Relaxed structures from a DFT study of B on Ge's site at the perfect screw dislocation in Ge (Fd-3m)

They can include metastable forms and reference structures, such as a clean host or a free molecule. Learned potentials proposed many of the starting structures, and made any amorphous part.

The defect in the dipole's cell (BGe575), relaxed in r2SCAN:
576
Lattice="21.2816 -19.7002 2.0054 20.7081 19.7002 -2.014 0 0 16.0607" pbc="T T T"
Ge 30.171 10.242 -1.001
Ge 27.837 9.466 -0.772
Ge 13.866 6.905 -0.66
Ge 13.87 9.364 -0.725
Ge 16.188 10.205 -0.584
Ge 23.178 10.276 -0.567
Ge 25.488 13.585 -0.608
Ge 18.556 6.136 -0.489
Ge 25.536 6.141 -0.541
Ge 20.872 6.977 -0.478
Ge 20.858 9.438 -0.524
Ge 16.185 12.667 -0.549
Ge 23.168 12.74 -0.515
Ge 18.5 13.506 -0.473
Ge 25.573 3.669 -0.358
Ge 18.592 3.677 -0.34
Ge 18.475 15.966 -0.334
Ge 20.781 16.819 -0.313
Ge 20.715 19.276 -0.053
Ge 16.455 0.379 -0.03
Ge 23.356 0.435 -0.019
Ge 40.806 0.402 0.005
Ge 14.195 -0.473 0.05
Ge 5.837 0.471 0.084
Ge 27.713 -0.281 0.224
Ge 30.014 0.544 0.301
Ge 25.762 -3.653 0.419
Ge 14.118 -2.938 0.376
Ge 5.714 2.922 0.374
Ge 36.066 3.623 0.403
Ge 33.749 2.76 0.531
Ge 28.057 -2.751 0.577
Ge 8.047 3.674 0.629
Ge 11.826 -6.299 0.749
Ge 11.838 -3.877 0.669
Ge 8.045 6.155 0.732
Ge 30.454 -6.955 0.871
Ge 31.329 6.937 0.882
Ge 10.357 9.428 1.009
Ge 31.348 9.406 0.953
Ge 9.472 -6.994 1.085
Ge 10.359 6.959 1.09
Ge 32.771 -6.162 1.229
Ge 28.973 6.217 1.216
Ge 12.695 10.197 1.236
Ge 32.765 -3.682 1.336
Ge 28.913 3.783 1.3
Ge 26.678 10.281 1.285
Ge 26.675 12.752 1.347
Ge 7.065 -2.777 1.439
Ge 12.754 2.8 1.405
Ge 15.051 6.108 1.397
Ge 17.362 9.401 1.44
Ge 24.353 9.458 1.422
Ge 15.01 13.485 1.446
Ge 22.046 6.159 1.536
Ge 17.372 6.94 1.491
Ge 24.364 6.994 1.457
Ge 19.68 10.24 1.483
Ge 19.668 12.7 1.529
Ge 21.983 13.54 1.517
Ge 4.75 -3.644 1.563
Ge 35.099 -2.936 1.59
Ge 26.696 2.62 1.624
Ge 15.073 3.645 1.551
Ge 10.758 -0.568 1.677
Ge 19.772 2.857 1.701
Ge 22.081 3.697 1.677
Ge 21.95 16 1.664
Ge 34.964 -0.486 1.883
B 26.645 0.46 1.883
Ge 17.553 -0.452 2.037
Ge 24.684 -0.276 1.985
Ge 2.289 0.438 1.988
Ge 12.975 0.371 1.965
Ge 19.857 0.401 1.982
Ge 37.288 0.373 1.988
Ge 6.975 -0.341 2.115
Ge 20.038 -16.841 2.278
Ge 22.343 -15.985 2.298
Ge 22.281 -3.652 2.3
Ge 17.6 -2.911 2.28
Ge 24.583 -2.757 2.341
Ge 22.321 -13.524 2.436
Ge 19.974 -6.981 2.441
Ge 22.291 -6.122 2.45
Ge 15.291 -3.756 2.385
Ge 37.251 2.822 2.359
Ge 4.543 3.742 2.388
Ge 17.656 -12.762 2.48
Ge 24.635 -12.682 2.512
Ge 17.654 -10.296 2.532
Ge 24.635 -10.22 2.546
Ge 19.973 -9.447 2.487
Ge 15.3 -6.216 2.526
Ge 15.335 -13.607 2.573
Ge 26.955 -6.915 2.62
Ge 10.627 -2.894 2.615
Ge 12.976 -9.51 2.738
Ge 26.95 -9.373 2.686
Ge 12.986 -7.055 2.743
Ge 29.29 -3.639 2.688
Ge 32.538 3.64 2.666
Ge 29.289 -6.112 2.819
Ge 9.2 3.009 2.763
Ge 32.543 6.106 2.808
Ge 30.054 0.592 2.915
Ge 9.104 0.598 3.048
Ge 30.173 10.255 3.017
Ge 33.977 -7.049 3.234
Ge 8.299 -6.135 3.163
Ge 30.19 2.995 3.206
Ge 11.548 6.119 3.169
Ge 8.316 -3.658 3.283
Ge 11.552 3.646 3.315
Ge 27.845 7 3.282
Ge 13.862 9.401 3.297
Ge 27.844 9.463 3.27
Ge 31.602 -2.888 3.362
Ge 25.537 6.148 3.442
Ge 13.872 6.934 3.363
Ge 16.189 10.214 3.432
Ge 23.175 10.267 3.444
Ge 25.484 13.573 3.394
Ge 18.549 6.129 3.523
Ge 20.866 6.969 3.53
Ge 20.855 9.431 3.487
Ge 16.178 12.674 3.466
Ge 23.166 12.73 3.496
Ge 18.494 13.514 3.544
Ge 36.276 -3.756 3.592
Ge 3.544 -2.84 3.631
Ge 27.795 -0.232 3.613
Ge 16.268 2.818 3.617
Ge 25.564 3.678 3.556
Ge 38.585 -2.913 3.695
Ge 23.247 2.884 3.712
Ge 18.581 3.667 3.667
Ge 18.468 15.976 3.685
Ge 20.774 16.824 3.707
Ge 38.528 -0.454 3.938
Ge 23.366 0.428 3.93
Ge 3.379 -0.394 3.986
Ge 21.064 -0.415 3.996
Ge 16.319 0.371 3.989
Ge 33.931 0.366 4.017
Ge 40.831 0.401 3.991
Ge 20.691 19.279 3.99
Ge 13.997 -0.488 4.1
Ge 5.637 0.459 4.066
Ge 23.52 -16.807 4.278
Ge 18.857 -16.029 4.32
Ge 18.778 -3.724 4.301
Ge 21.085 -2.87 4.274
Ge 31.704 -0.561 4.305
Ge 18.797 -6.184 4.441
Ge 25.748 -3.625 4.4
Ge 14.115 -2.938 4.39
Ge 5.712 2.924 4.391
Ge 36.06 3.641 4.431
Ge 18.833 -13.567 4.465
Ge 25.807 -13.5 4.522
Ge 21.149 -12.718 4.454
Ge 21.144 -10.255 4.496
Ge 23.462 -9.408 4.537
Ge 16.481 -7.026 4.52
Ge 23.46 -6.943 4.482
Ge 28.021 -2.672 4.476
Ge 14.163 -12.788 4.628
Ge 16.481 -9.487 4.555
Ge 25.776 -6.093 4.58
Ge 11.781 -3.69 4.645
Ge 33.74 2.798 4.576
Ge 28.128 -12.682 4.696
Ge 14.165 -10.332 4.695
Ge 28.128 -10.224 4.709
Ge 11.781 -6.172 4.75
Ge 7.991 3.862 4.685
Ge 8 6.283 4.763
Ge 30.462 -6.979 4.89
Ge 31.354 6.946 4.885
Ge 30.456 -9.44 4.966
Ge 10.362 9.434 5.026
Ge 31.356 9.413 4.962
Ge 9.466 -6.976 5.109
Ge 10.355 6.972 5.101
Ge 32.817 -6.292 5.227
Ge 29.04 6.139 5.243
Ge 32.821 -3.871 5.305
Ge 29.039 3.66 5.341
Ge 12.692 10.214 5.282
Ge 26.661 10.304 5.295
Ge 7.074 -2.818 5.42
Ge 15.05 6.091 5.41
Ge 24.35 9.447 5.43
Ge 26.658 12.762 5.364
Ge 12.764 2.763 5.452
Ge 22.039 6.164 5.547
Ge 17.371 6.934 5.507
Ge 24.361 6.979 5.457
Ge 17.362 9.398 5.454
Ge 19.682 10.238 5.495
Ge 19.672 12.701 5.539
Ge 15.012 13.485 5.471
Ge 21.99 13.544 5.528
Ge 4.756 -3.665 5.564
Ge 35.102 -2.94 5.602
Ge 26.704 2.91 5.604
Ge 15.082 3.623 5.569
Ge 9.072 0.551 5.692
Ge 19.76 2.857 5.711
Ge 22.064 3.706 5.686
Ge 21.961 16.007 5.675
Ge 26.841 0.458 5.817
Ge 35.169 -0.476 5.924
Ge 17.564 -0.453 5.993
Ge 6.856 -0.389 5.98
Ge 24.52 -0.375 5.99
Ge 19.856 0.4 5.951
Ge 37.43 0.374 6.006
Ge 12.857 0.326 6.128
Ge 2.285 0.436 6.056
Ge 20.045 -16.844 6.287
Ge 22.35 -15.993 6.308
Ge 22.259 -3.68 6.319
Ge 17.596 -2.909 6.283
Ge 22.327 -13.531 6.449
Ge 15.289 -3.757 6.402
Ge 24.569 -2.825 6.361
Ge 37.274 2.819 6.364
Ge 4.54 3.743 6.401
Ge 17.656 -12.757 6.498
Ge 24.642 -12.686 6.526
Ge 17.652 -10.294 6.548
Ge 19.97 -9.451 6.505
Ge 19.966 -6.989 6.46
Ge 15.304 -6.217 6.531
Ge 22.281 -6.142 6.467
Ge 15.337 -13.597 6.6
Ge 24.635 -10.224 6.559
Ge 26.953 -6.938 6.624
Ge 29.248 -3.615 6.631
Ge 9.201 2.877 6.631
Ge 12.979 -9.498 6.722
Ge 26.96 -9.406 6.693
Ge 12.981 -7.037 6.706
Ge 32.503 3.636 6.712
Ge 29.269 -6.098 6.807
Ge 10.628 -3.022 6.778
Ge 32.523 6.111 6.832
Ge 31.712 -0.611 6.946
Ge 30.173 10.248 7.028
Ge 10.728 -0.612 7.063
Ge 8.279 -6.132 7.187
Ge 31.607 -3.02 7.225
Ge 11.527 6.113 7.178
Ge 33.971 -7.028 7.301
Ge 8.277 -3.661 7.331
Ge 11.512 3.638 7.3
Ge 27.837 7.023 7.25
Ge 13.87 9.364 7.305
Ge 27.839 9.474 7.256
Ge 30.192 2.874 7.376
Ge 13.867 6.904 7.371
Ge 16.188 10.205 7.447
Ge 25.489 13.584 7.421
Ge 18.558 6.136 7.539
Ge 25.525 6.186 7.468
Ge 20.873 6.977 7.549
Ge 20.859 9.439 7.505
Ge 23.181 10.271 7.456
Ge 16.184 12.667 7.482
Ge 23.17 12.737 7.511
Ge 36.274 -3.757 7.605
Ge 3.566 -2.843 7.636
Ge 16.285 2.826 7.643
Ge 25.542 3.729 7.612
Ge 18.5 13.506 7.558
Ge 38.579 -2.911 7.721
Ge 23.232 2.892 7.714
Ge 18.59 3.676 7.687
Ge 18.474 15.966 7.697
Ge 20.781 16.818 7.718
Ge 33.842 0.323 7.881
Ge 38.522 -0.457 8.005
Ge 3.518 -0.393 8.008
Ge 20.992 -0.417 8.008
Ge 27.847 -0.381 7.994
Ge 16.463 0.379 7.991
Ge 23.293 0.433 7.953
Ge 40.806 0.402 8.034
Ge 20.713 19.276 7.978
Ge 14.201 -0.472 8.076
Ge 5.837 0.472 8.115
Ge 23.514 -16.805 8.304
Ge 18.869 -16.023 8.331
Ge 18.763 -3.722 8.314
Ge 21.07 -2.873 8.289
Ge 30.061 0.55 8.32
Ge 25.754 -3.652 8.432
Ge 14.12 -2.937 8.405
Ge 5.714 2.922 8.405
Ge 36.069 3.622 8.433
Ge 18.84 -13.564 8.477
Ge 25.81 -13.497 8.546
Ge 21.153 -12.719 8.464
Ge 21.145 -10.258 8.51
Ge 16.469 -7.028 8.537
Ge 23.456 -6.954 8.499
Ge 18.785 -6.184 8.456
Ge 14.147 -12.777 8.648
Ge 16.474 -9.489 8.572
Ge 23.462 -9.415 8.551
Ge 25.774 -6.115 8.591
Ge 28.072 -2.805 8.573
Ge 33.754 2.758 8.558
Ge 14.147 -10.308 8.709
Ge 11.839 -3.875 8.698
Ge 8.047 3.675 8.66
Ge 28.122 -12.658 8.762
Ge 28.125 -10.203 8.754
Ge 11.828 -6.296 8.779
Ge 8.045 6.156 8.762
Ge 30.455 -6.951 8.891
Ge 31.351 6.967 8.912
Ge 30.459 -9.422 8.977
Ge 10.354 9.435 9.04
Ge 31.359 9.429 8.984
Ge 9.474 -6.99 9.114
Ge 10.357 6.963 9.121
Ge 28.997 6.275 9.247
Ge 32.772 -6.161 9.258
Ge 28.988 3.855 9.327
Ge 12.694 10.198 9.266
Ge 26.679 10.284 9.316
Ge 32.767 -3.682 9.359
Ge 12.755 2.8 9.436
Ge 15.053 6.107 9.427
Ge 26.676 12.754 9.377
Ge 7.065 -2.777 9.468
Ge 17.374 6.939 9.522
Ge 24.361 7.005 9.488
Ge 17.363 9.4 9.471
Ge 24.352 9.465 9.452
Ge 19.681 10.24 9.513
Ge 15.009 13.485 9.477
Ge 21.985 13.535 9.547
Ge 4.75 -3.645 9.592
Ge 35.102 -2.937 9.619
Ge 26.709 2.918 9.624
Ge 15.074 3.644 9.582
Ge 22.044 6.165 9.566
Ge 19.668 12.7 9.559
Ge 10.763 -0.567 9.707
Ge 19.765 2.857 9.732
Ge 22.072 3.704 9.709
Ge 21.951 15.997 9.694
Ge 34.977 -0.488 9.913
Ge 26.643 0.453 9.94
Ge 24.382 -0.393 10.024
Ge 2.288 0.438 10.019
Ge 12.983 0.371 9.995
Ge 19.849 0.402 10.013
Ge 37.296 0.373 10.019
Ge 17.548 -0.451 10.066
Ge 6.976 -0.341 10.144
Ge 20.038 -16.841 10.308
Ge 22.343 -15.984 10.328
Ge 22.242 -3.693 10.333
Ge 17.6 -2.91 10.31
Ge 15.292 -3.753 10.415
Ge 24.548 -2.84 10.376
Ge 37.253 2.823 10.39
Ge 4.543 3.743 10.418
Ge 22.321 -13.524 10.467
Ge 17.655 -12.766 10.51
Ge 24.635 -12.681 10.542
Ge 19.967 -9.459 10.517
Ge 19.959 -6.997 10.472
Ge 22.272 -6.152 10.481
Ge 15.335 -13.608 10.603
Ge 17.649 -10.303 10.562
Ge 24.635 -10.219 10.576
Ge 26.955 -6.912 10.65
Ge 15.303 -6.212 10.556
Ge 10.629 -2.893 10.646
Ge 26.951 -9.372 10.716
Ge 29.305 -3.64 10.718
Ge 32.544 3.636 10.696
Ge 12.986 -9.499 10.769
Ge 12.99 -7.047 10.773
Ge 29.292 -6.114 10.843
Ge 9.201 3.01 10.793
Ge 32.543 6.106 10.839
Ge 30.086 0.594 10.966
Ge 30.176 10.262 11.05
Ge 9.106 0.599 11.077
Ge 8.3 -6.132 11.194
Ge 11.547 6.12 11.199
Ge 33.976 -7.049 11.265
Ge 8.317 -3.657 11.313
Ge 30.192 3.003 11.252
Ge 11.552 3.647 11.345
Ge 27.846 7.012 11.321
Ge 13.862 9.401 11.328
Ge 27.845 9.473 11.304
Ge 31.616 -2.886 11.391
Ge 13.873 6.934 11.393
Ge 25.484 13.572 11.426
Ge 25.525 6.191 11.494
Ge 20.855 9.432 11.519
Ge 16.189 10.213 11.462
Ge 23.177 10.263 11.481
Ge 16.178 12.674 11.497
Ge 23.167 12.728 11.529
Ge 36.276 -3.756 11.624
Ge 16.268 2.818 11.649
Ge 25.547 3.734 11.632
Ge 18.55 6.128 11.555
Ge 20.867 6.971 11.564
Ge 18.494 13.514 11.575
Ge 38.584 -2.913 11.726
Ge 3.545 -2.841 11.661
Ge 23.24 2.892 11.739
Ge 18.581 3.666 11.703
Ge 18.467 15.975 11.716
Ge 20.775 16.822 11.737
Ge 27.961 -0.328 11.929
Ge 38.527 -0.454 11.973
Ge 3.379 -0.395 12.016
Ge 16.325 0.371 12.027
Ge 23.298 0.437 12.025
Ge 33.956 0.369 12.05
Ge 40.829 0.4 12.023
Ge 20.692 19.278 12.021
Ge 14.002 -0.487 12.133
Ge 21.016 -0.417 12.053
Ge 5.638 0.459 12.096
Ge 23.52 -16.807 12.309
Ge 18.771 -3.727 12.335
Ge 21.078 -2.874 12.312
Ge 31.738 -0.565 12.341
Ge 18.859 -16.029 12.351
Ge 14.117 -2.938 12.421
Ge 5.712 2.923 12.421
Ge 18.833 -13.567 12.496
Ge 21.149 -12.72 12.485
Ge 21.143 -10.257 12.528
Ge 23.456 -6.948 12.515
Ge 18.793 -6.188 12.474
Ge 25.744 -3.63 12.454
Ge 36.062 3.642 12.463
Ge 25.807 -13.499 12.553
Ge 16.48 -9.489 12.586
Ge 23.461 -9.412 12.569
Ge 16.479 -7.028 12.551
Ge 25.774 -6.099 12.612
Ge 28.059 -2.765 12.57
Ge 33.742 2.797 12.611
Ge 14.164 -12.79 12.659
Ge 28.128 -12.68 12.726
Ge 14.165 -10.333 12.726
Ge 28.128 -10.222 12.74
Ge 11.783 -3.688 12.676
Ge 7.991 3.862 12.715
Ge 11.784 -6.169 12.781
Ge 8 6.283 12.793
Ge 30.457 -6.964 12.93
Ge 31.353 6.944 12.917
Ge 30.453 -9.43 12.999
Ge 31.355 9.412 12.993
Ge 9.468 -6.971 13.141
Ge 10.355 6.974 13.13
Ge 10.361 9.437 13.057
Ge 32.817 -6.292 13.259
Ge 32.824 -3.873 13.338
Ge 29.038 6.137 13.278
Ge 12.691 10.215 13.312
Ge 26.66 10.305 13.332
Ge 29.037 3.657 13.388
Ge 15.05 6.091 13.44
Ge 26.658 12.763 13.398
Ge 7.075 -2.819 13.45
Ge 12.764 2.762 13.482
Ge 17.371 6.934 13.538
Ge 24.361 6.981 13.521
Ge 17.362 9.398 13.484
Ge 24.35 9.449 13.476
Ge 19.682 10.238 13.527
Ge 15.012 13.485 13.502
Ge 4.756 -3.665 13.594
Ge 35.103 -2.939 13.635
Ge 15.082 3.622 13.601
Ge 22.038 6.166 13.582
Ge 19.673 12.701 13.57
Ge 21.99 13.544 13.56
Ge 9.072 0.551 13.72
Ge 19.763 2.857 13.746
Ge 26.703 2.906 13.651
Ge 22.068 3.709 13.726
Ge 21.961 16.007 13.705
Ge 17.561 -0.452 14.041
Ge 35.167 -0.476 13.969
Ge 6.857 -0.389 14.01
Ge 24.522 -0.373 14.042
Ge 19.853 0.402 14.019
Ge 37.428 0.373 14.044
Ge 26.846 0.467 14.002
Ge 2.285 0.435 14.087
Ge 12.857 0.326 14.16
Ge 20.044 -16.845 14.319
Ge 22.35 -15.993 14.34
Ge 17.596 -2.909 14.319
Ge 15.289 -3.758 14.435
Ge 22.259 -3.68 14.356
Ge 24.569 -2.824 14.412
Ge 37.273 2.819 14.397
Ge 4.54 3.742 14.431
Ge 22.327 -13.531 14.48
Ge 17.656 -12.756 14.529
Ge 19.97 -9.451 14.536
Ge 19.965 -6.989 14.492
Ge 22.28 -6.142 14.5
Ge 15.337 -13.597 14.632
Ge 24.641 -12.686 14.557
Ge 17.652 -10.294 14.58
Ge 24.634 -10.225 14.592
Ge 15.304 -6.218 14.564
Ge 26.959 -9.407 14.725
Ge 12.981 -7.038 14.738
Ge 26.949 -6.94 14.66
Ge 29.25 -3.616 14.724
Ge 9.201 2.877 14.661
Ge 32.494 3.631 14.745
Ge 12.978 -9.5 14.753
Ge 10.628 -3.022 14.809
Ge 29.263 -6.097 14.86
Ge 32.519 6.104 14.864
Ge 31.677 -0.612 14.984
Ge 10.727 -0.612 15.093
Ge 8.278 -6.131 15.22
Ge 11.528 6.112 15.207
Ge 33.971 -7.027 15.333
Ge 31.614 -3.023 15.259
Ge 11.512 3.637 15.329
Ge 27.833 7.012 15.288
Ge 8.276 -3.66 15.362
Ge 30.185 2.862 15.421
Ge 36.273 -3.757 15.638
Ge 3.566 -2.843 15.667
Ge 16.286 2.826 15.675
Ge 23.246 2.882 15.742
Ge 38.578 -2.911 15.752
Ge 33.816 0.324 15.915
Ge 38.522 -0.457 16.04
Ge 3.519 -0.393 16.038
Ge 21.039 -0.41 16.061
Ge 23.514 -16.805 16.335
Ge 18.769 -3.719 16.348
Ge 21.076 -2.865 16.326
Ge 18.868 -16.023 16.362
Ge 18.84 -13.564 16.508
Ge 21.153 -12.718 16.495
Ge 21.146 -10.258 16.541
Ge 23.457 -6.952 16.531
Ge 18.788 -6.181 16.489
Ge 25.809 -13.498 16.577
Ge 16.474 -9.489 16.603
Ge 23.461 -9.413 16.583
Ge 16.471 -7.027 16.569
Ge 25.773 -6.115 16.625
Ge 14.144 -12.779 16.679
Ge 14.146 -10.31 16.74
Ge 28.122 -12.66 16.792
Ge 28.125 -10.205 16.786
Ge 30.459 -9.425 17.011
